Relaxed surfaces of V5S8 (C2/m)

Miller indices refer to the conventional cell with roughly a = 11.4 Å, b = 6.7 Å, c = 8.0 Å, beta = 133.8°. A slab's termination, or an adsorbate's site, needn't be the most stable one. Unless it was free, the lattice is the bulk crystal's, which may come from another functional.

A (11-1) slab with N added as an adsorbate (1 N, 16 S and 10 V atoms), relaxed in RPBE with the first 13 atoms held:
27
Lattice="6.6842 0 0 1.6856 6.5851 0 0 0 23.028" pbc="T T F"
S 3.49 2.526 6.026
S 4.477 5.598 6.05
S 7.985 6.536 6.535
S 7.188 3.142 6.566
V 1.708 0.977 6.712
V 2.487 4.559 6.697
V 5.04 3.72 7.569
S 2.124 0.954 8.883
S 2.896 4.318 8.853
V 1.684 6.511 8.916
V 0.808 2.931 9.018
S 5.363 1.886 9.125
S 6.371 5.056 9.179
S 1.945 6.274 11.329
S 1.267 2.861 11.374
V 5.839 1.803 11.455
V 6.603 4.799 11.637
S 3.763 0.399 11.793
S 4.532 3.756 11.76
V 1.62 1.052 12.941
S 7.181 4.719 13.899
V 4.118 0.058 14.039
S 6.106 1.577 13.963
V 5.006 3.807 14.004
S 3.441 5.622 14.386
S 3.154 2.133 14.577
N 4.928 5.395 15.205

A (11-1) slab (16 S and 10 V atoms, net moment 0.2 μB), relaxed in RPBE with the first 13 atoms held:
26
Lattice="6.6842 0 0 1.6856 6.5851 0 0 0 23.028" pbc="T T F"
S 3.49 2.526 6.026
S 4.477 5.598 6.05
S 7.985 6.536 6.535
S 7.188 3.142 6.566
V 1.708 0.977 6.712
V 2.487 4.559 6.697
V 5.04 3.72 7.569
S 2.124 0.954 8.883
S 2.896 4.318 8.853
V 1.684 6.511 8.916
V 0.808 2.931 9.018
S 5.363 1.886 9.125
S 6.371 5.056 9.179
S 1.926 6.291 11.347
S 1.25 2.876 11.402
V 5.806 1.833 11.502
S 4.489 3.807 11.646
V 6.614 4.837 11.611
S 3.72 0.445 11.68
V 1.576 1.036 12.957
V 4.129 0.209 13.839
V 4.894 3.777 13.822
S 6.112 1.619 13.965
S 6.99 4.81 13.997
S 3.117 2.239 14.511
S 3.823 5.751 14.487

A (11-1) slab with H added as an adsorbate (1 H, 16 S and 10 V atoms, net moment 3.2 μB), relaxed in RPBE with the first 13 atoms held:
27
Lattice="6.6842 0 0 1.6856 6.5851 0 0 0 23.028" pbc="T T F"
S 3.49 2.526 6.026
S 4.477 5.598 6.05
S 7.985 6.536 6.535
S 7.188 3.142 6.566
V 1.708 0.977 6.712
V 2.487 4.559 6.697
V 5.04 3.72 7.569
S 2.124 0.954 8.883
S 2.896 4.318 8.853
V 1.684 6.511 8.916
V 0.808 2.931 9.018
S 5.363 1.886 9.125
S 6.371 5.056 9.179
S 1.887 6.296 11.336
S 1.163 2.941 11.403
V 5.767 1.843 11.497
S 3.662 0.471 11.673
S 4.458 3.849 11.673
V 6.479 4.94 11.808
V 1.532 1.051 12.872
V 4.196 0.099 13.816
V 5.124 3.951 13.795
S 6.111 1.661 13.967
S 7.203 4.854 14.017
S 3.125 2.338 14.315
S 3.907 5.792 14.537
H 2.758 2.262 15.62

A (11-1) slab (16 S and 10 V atoms, net moment 2.6 μB), relaxed in RPBE with the first 13 atoms held:
26
Lattice="6.6842 0 0 1.6856 6.5851 0 0 0 23.028" pbc="T T F"
S 3.49 2.526 6.026
S 4.477 5.598 6.05
S 7.985 6.536 6.535
S 7.188 3.142 6.566
V 1.708 0.977 6.712
V 2.487 4.559 6.697
V 5.04 3.72 7.569
S 2.124 0.954 8.883
S 2.896 4.318 8.853
V 1.684 6.511 8.916
V 0.808 2.931 9.018
S 5.363 1.886 9.125
S 6.371 5.056 9.179
S 1.928 6.271 11.339
S 1.247 2.879 11.402
V 5.818 1.814 11.486
S 4.476 3.768 11.636
V 6.571 4.819 11.639
S 3.719 0.422 11.656
V 1.587 1.031 12.932
V 4.149 0.151 13.805
V 4.961 3.769 13.782
S 6.115 1.606 13.941
S 7.028 4.791 14.012
S 3.845 5.717 14.437
S 3.155 2.196 14.47
